Relaxed structures: Fm-3m RbF(100) on I4/mmm Ba2SnO4(001)

1 cell of RbF(100) on 1 of Ba2SnO4(001), with [01-1] along [010]; the film is strained by +4.9% and +4.9% in the plane and −1.7% along its normal. The learned potential PET-MAD placed the film on the substrate, for up to three pairs of terminations. DFT then relaxed up to 6 Å on each side of the interface, with the rest of the substrate held and the rest of the film rigid, and the same atoms of each slab alone.

The interface (6 Ba, 7 F, 12 O, 7 Rb and 3 Sn atoms), relaxed in r2SCAN+rVV10:
35
Lattice="4.1438 0 0 0 4.1438 0 0 0 50.4" pbc="T T F"
O 4.139 0.004 6.918
Ba 2.072 2.072 7.016
O 2.069 0.001 8.96
Sn 4.14 0.001 8.958
O 4.142 2.074 8.961
Ba 2.067 2.071 10.903
O 4.143 0.005 11.026
O 2.072 2.072 13.523
Ba 0 0 13.648
O 2.072 0 15.594
O 0 2.072 15.594
Sn 2.072 2.072 15.594
Ba 0 0 17.54
O 2.072 2.072 17.665
O 0.001 4.143 20.169
Ba 2.073 2.071 20.288
O 0.002 2.071 22.237
Sn 0.002 4.143 22.235
O 2.074 4.143 22.237
Ba 2.074 2.07 24.173
O 0.002 4.142 24.286
F 2.074 2.068 26.904
Rb 0.002 4.139 26.974
Rb 2.069 2.069 29.703
F 4.14 4.141 29.738
F 2.069 2.068 32.464
Rb 4.141 4.14 32.464
Rb 2.069 2.068 35.21
F 4.141 4.14 35.21
F 2.069 2.068 37.957
Rb 4.141 4.14 37.957
Rb 2.079 2.077 40.707
F 4.134 4.141 40.736
F 2.068 2.066 43.413
Rb 4.14 4.14 43.458

The strained slab of Fm-3m RbF(100) alone (7 F and 7 Rb atoms), relaxed in r2SCAN+rVV10:
14
Lattice="4.1438 0 0 0 4.1438 0 0 0 30.24" pbc="T T F"
F 2.066 2.074 6.914
Rb 4.141 4.141 6.871
F 4.136 0.004 9.591
Rb 2.066 2.073 9.622
F 2.068 2.065 12.375
Rb 4.139 4.137 12.375
Rb 2.068 2.065 15.121
F 4.139 4.137 15.121
F 2.068 2.065 17.868
Rb 4.139 4.137 17.868
Rb 2.078 2.074 20.618
F 4.133 4.138 20.647
F 2.067 2.063 23.325
Rb 4.139 4.137 23.369
